Relaxed surfaces of TlBiTiO4 (P21/c)

Miller indices refer to the conventional cell with roughly a = 13.8 Å, b = 5.5 Å, c = 5.5 Å, beta = 89.5°. A slab's termination, or an adsorbate's site, needn't be the most stable one. Unless it was free, the lattice is the bulk crystal's, which may come from another functional.

A (100) slab (4 Bi, 16 O, 4 Ti and 4 Tl atoms), relaxed in r2SCAN:
28
Lattice="5.3592 0 0 0 5.4205 0 0 0 26.6581" pbc="T T F"
Tl 5.307 1.307 7.351
Tl 2.732 4.017 7.351
O 2.407 1.136 8.047
O 0.273 3.846 8.047
Ti 2.632 1.121 9.771
Ti 0.047 3.831 9.771
O 4.323 2.068 9.946
O 3.715 4.779 9.946
O 1.517 2.57 10.338
O 1.163 5.281 10.338
Bi 5.269 1.426 11.861
Bi 2.769 4.136 11.861
O 3.119 0.865 12.179
O 4.92 3.575 12.179
O 0.439 1.771 14.479
O 2.241 4.481 14.479
Bi 2.59 1.21 14.797
Bi 0.09 3.92 14.797
O 4.196 0.065 16.32
O 3.842 2.776 16.32
O 1.644 0.568 16.712
O 1.036 3.278 16.712
Ti 5.312 1.515 16.887
Ti 2.727 4.225 16.887
O 5.086 1.5 18.611
O 2.952 4.21 18.611
Tl 2.627 1.329 19.307
Tl 0.052 4.039 19.307
